Relaxed structures: Fm-3m NiSi2(110) on I-4 InPS4(100)

5 cells of NiSi2(110) on 2 of InPS4(100), with [001] along [010]; the film is strained by +4.9% and −4.7% in the plane and −0.1% along its normal. The learned potential PET-MAD placed the film on the substrate, for up to three pairs of terminations. DFT then relaxed up to 6 Å on each side of the interface, with the rest of the substrate held and the rest of the film rigid, and the same atoms of each slab alone.

The interface (14 In, 35 Ni, 14 P, 56 S and 70 Si atoms), relaxed in r2SCAN+rVV10:
189
Lattice="5.6373 0 0 0 18.1162 0 0 0 46.08" pbc="T T F"
S 3.793 7.943 6.805
S 3.793 17.001 6.805
S 1.341 5.667 6.959
S 1.341 14.725 6.959
P 2.586 6.724 7.962
P 2.586 15.782 7.962
In 5.181 8.206 8.807
In 5.181 17.264 8.807
S 4.073 5.721 9.118
S 4.073 14.779 9.118
S 1.815 7.907 9.517
S 1.815 16.965 9.517
S 1.068 3.353 9.62
S 1.068 12.412 9.62
S 4.233 1.205 9.879
S 4.233 10.263 9.879
P 5.627 2.244 10.96
In 2.818 4.534 10.963
P 5.627 11.303 10.96
In 2.818 13.592 10.963
S 1.331 1.145 12.035
S 1.331 10.203 12.035
S 4.546 3.345 12.315
S 4.546 12.403 12.315
S 3.909 7.874 12.437
S 3.909 16.932 12.437
S 1.47 5.713 12.695
S 1.47 14.771 12.695
In 0 0 13.786
P 2.819 6.794 13.786
In 0 9.058 13.786
P 2.819 15.852 13.786
S 4.167 5.713 14.876
S 4.167 14.771 14.876
S 1.728 7.874 15.134
S 1.728 16.932 15.134
S 1.091 3.345 15.256
S 1.091 12.403 15.256
S 4.289 1.184 15.514
S 4.289 10.242 15.514
P 0 2.264 16.604
In 2.819 4.529 16.604
P 0 11.323 16.604
In 2.819 13.587 16.604
S 1.349 1.184 17.695
S 1.349 10.242 17.695
S 4.546 3.345 17.953
S 4.546 12.403 17.953
S 3.909 7.874 18.074
S 3.909 16.932 18.074
S 1.47 5.713 18.332
S 1.47 14.771 18.332
In 0 0 19.423
P 2.819 6.794 19.423
In 0 9.058 19.423
P 2.819 15.852 19.423
S 4.167 5.713 20.514
S 4.167 14.771 20.514
S 1.057 3.334 20.701
S 1.712 7.864 20.777
S 1.726 16.936 20.78
S 4.294 1.217 21.104
S 1.05 12.392 21.082
S 4.278 10.253 21.161
P 0.092 2.253 22.135
In 2.798 4.38 22.087
In 2.837 13.614 22.291
P 5.584 11.254 22.398
S 1.424 1.288 23.306
S 4.595 3.34 23.503
S 3.93 7.762 23.519
S 1.111 10.134 23.619
S 4.423 12.33 23.709
S 4.473 17.291 23.696
S 1.424 5.481 23.813
S 1.806 15.111 24.03
P 2.839 6.601 24.744
P 3.404 16.065 24.834
In 5.358 1.157 25.314
In 5.061 9.136 25.379
S 4.626 14.813 25.906
S 1.72 7.826 26.039
S 3.926 5.412 26.139
S 2.467 17.593 26.283
Ni 5.37 1.296 27.866
Si 1.344 3.097 27.875
Si 3.823 3.067 27.943
Si 4.111 6.734 27.906
Si 0.998 6.802 27.909
Ni 5.214 8.734 27.91
Si 1.214 10.509 27.892
Si 3.68 10.534 27.877
Si 3.675 13.848 27.859
Si 1.24 13.89 27.899
Ni 5.272 15.698 27.93
Ni 5.476 4.83 28.047
Ni 5.276 12.217 28.047
Si 1.007 17.52 27.975
Si 3.979 17.587 27.958
Ni 2.53 6.77 29.647
Si 1.083 1.32 29.748
Si 1.044 8.627 29.701
Si 1.058 15.716 29.749
Si 3.992 1.294 29.757
Si 1.181 4.868 29.817
Si 3.967 4.9 29.752
Si 3.915 8.653 29.763
Si 1.017 12.187 29.831
Si 3.914 15.719 29.761
Ni 2.502 17.582 29.767
Ni 2.465 10.408 29.938
Si 3.942 12.171 29.863
Ni 2.485 13.952 29.948
Ni 2.563 3.068 29.956
Si 1.175 6.746 31.619
Si 3.874 6.749 31.616
Ni 5.342 1.271 31.678
Si 1.123 3.098 31.711
Si 3.943 3.103 31.733
Ni 5.341 4.943 31.675
Ni 5.341 8.535 31.67
Si 1.104 10.36 31.73
Si 3.897 10.352 31.708
Si 1.102 13.979 31.737
Si 3.901 13.982 31.719
Ni 5.329 15.803 31.67
Si 1.157 17.594 31.663
Si 3.871 17.589 31.655
Ni 5.318 12.165 31.75
Si 1.069 1.295 33.574
Si 3.964 1.294 33.575
Ni 2.518 3.105 33.574
Si 1.069 4.918 33.574
Si 3.964 4.917 33.575
Ni 2.518 6.729 33.574
Si 1.069 8.541 33.574
Si 3.964 8.54 33.575
Ni 2.518 10.352 33.574
Si 1.069 12.164 33.574
Si 3.964 12.164 33.575
Ni 2.518 13.975 33.574
Si 1.069 15.788 33.574
Si 3.964 15.787 33.575
Ni 2.518 17.598 33.574
Si 1.129 3.109 35.45
Si 1.129 6.732 35.45
Si 1.129 10.355 35.45
Si 1.129 13.979 35.45
Si 1.129 17.602 35.45
Ni 5.336 1.296 35.453
Si 3.904 3.109 35.451
Ni 5.336 4.92 35.453
Si 3.904 6.732 35.451
Ni 5.336 8.543 35.453
Si 3.904 10.355 35.451
Ni 5.336 12.166 35.453
Si 3.904 13.978 35.451
Ni 5.336 15.789 35.453
Si 3.904 17.602 35.451
Ni 2.515 3.112 37.24
Ni 2.515 6.735 37.24
Ni 2.515 10.358 37.24
Ni 2.515 13.981 37.24
Ni 2.515 17.605 37.24
Si 1.073 1.301 37.396
Si 3.956 1.3 37.396
Si 1.073 4.924 37.396
Si 3.956 4.923 37.396
Si 1.073 8.547 37.396
Si 3.956 8.546 37.396
Si 1.073 12.17 37.396
Si 3.956 12.17 37.396
Si 1.073 15.794 37.396
Si 3.956 15.793 37.396
Ni 5.333 1.305 39.179
Ni 5.333 4.929 39.179
Ni 5.333 8.552 39.179
Ni 5.333 12.175 39.179
Ni 5.333 15.798 39.179
Si 1.252 3.115 39.289
Si 3.776 3.115 39.291
Si 1.252 6.738 39.289
Si 3.776 6.739 39.291
Si 1.252 10.361 39.289
Si 3.776 10.362 39.291
Si 1.252 13.985 39.289
Si 3.776 13.985 39.291
Si 1.252 17.608 39.289
Si 3.776 17.608 39.291

The strained slab of Fm-3m NiSi2(110) alone (35 Ni and 70 Si atoms), relaxed in r2SCAN+rVV10:
105
Lattice="5.6373 0 0 0 18.1162 0 0 0 25.6" pbc="T T F"
Si 1.28 3.091 7.086
Si 3.785 3.09 7.086
Si 1.28 6.713 7.086
Si 3.785 6.714 7.086
Si 1.281 10.337 7.086
Si 3.785 10.336 7.086
Si 1.28 13.96 7.086
Si 3.785 13.96 7.086
Si 1.28 17.583 7.086
Si 3.785 17.584 7.086
Ni 5.352 1.279 7.18
Ni 5.351 4.902 7.18
Ni 5.352 8.526 7.18
Ni 5.351 12.149 7.18
Ni 5.351 15.772 7.181
Si 1.089 1.278 8.978
Si 3.978 1.278 8.978
Si 1.088 4.901 8.978
Si 3.977 4.901 8.978
Si 1.089 8.524 8.978
Si 3.978 8.524 8.978
Si 1.088 12.148 8.978
Si 3.977 12.148 8.978
Si 1.088 15.771 8.978
Si 3.978 15.771 8.978
Ni 2.533 3.09 9.117
Ni 2.533 6.713 9.117
Ni 2.533 10.336 9.117
Ni 2.533 13.959 9.117
Ni 2.533 17.583 9.117
Ni 5.352 1.277 10.912
Si 1.151 3.089 10.924
Si 3.915 3.088 10.924
Ni 5.352 4.9 10.912
Si 1.151 6.712 10.924
Si 3.915 6.712 10.924
Ni 5.352 8.524 10.912
Si 1.151 10.335 10.924
Si 3.915 10.335 10.924
Ni 5.352 12.147 10.912
Si 1.151 13.958 10.924
Si 3.915 13.958 10.924
Ni 5.352 15.77 10.912
Si 1.151 17.581 10.924
Si 3.915 17.581 10.924
Si 1.085 1.277 12.803
Si 3.98 1.276 12.803
Ni 2.534 3.088 12.802
Si 1.085 4.9 12.803
Si 3.98 4.9 12.803
Ni 2.534 6.711 12.802
Si 1.085 8.523 12.803
Si 3.98 8.523 12.803
Ni 2.534 10.334 12.802
Si 1.085 12.147 12.803
Si 3.98 12.146 12.803
Ni 2.534 13.957 12.802
Si 1.085 15.77 12.803
Si 3.98 15.769 12.803
Ni 2.534 17.581 12.802
Ni 5.352 1.279 14.681
Si 1.145 3.091 14.678
Si 3.92 3.091 14.679
Ni 5.352 4.902 14.681
Si 1.145 6.714 14.678
Si 3.92 6.714 14.679
Ni 5.352 8.525 14.681
Si 1.145 10.338 14.678
Si 3.92 10.337 14.679
Ni 5.352 12.149 14.681
Si 1.145 13.961 14.678
Si 3.92 13.961 14.679
Ni 5.352 15.772 14.681
Si 1.145 17.584 14.678
Si 3.92 17.584 14.679
Ni 2.531 3.094 16.468
Ni 2.531 6.717 16.468
Ni 2.531 10.34 16.468
Ni 2.531 13.964 16.468
Ni 2.531 17.587 16.468
Si 1.089 1.283 16.624
Si 3.973 1.282 16.625
Si 1.089 4.906 16.624
Si 3.973 4.905 16.625
Si 1.089 8.529 16.624
Si 3.973 8.529 16.625
Si 1.089 12.153 16.624
Si 3.973 12.152 16.625
Si 1.089 15.776 16.624
Si 3.973 15.775 16.625
Ni 5.349 1.288 18.408
Ni 5.349 4.911 18.408
Ni 5.349 8.534 18.408
Ni 5.349 12.157 18.408
Ni 5.349 15.781 18.408
Si 1.268 3.097 18.517
Si 3.792 3.098 18.52
Si 1.268 6.72 18.517
Si 3.792 6.721 18.52
Si 1.268 10.344 18.517
Si 3.792 10.344 18.52
Si 1.268 13.967 18.517
Si 3.792 13.967 18.52
Si 1.268 17.59 18.517
Si 3.792 17.591 18.52
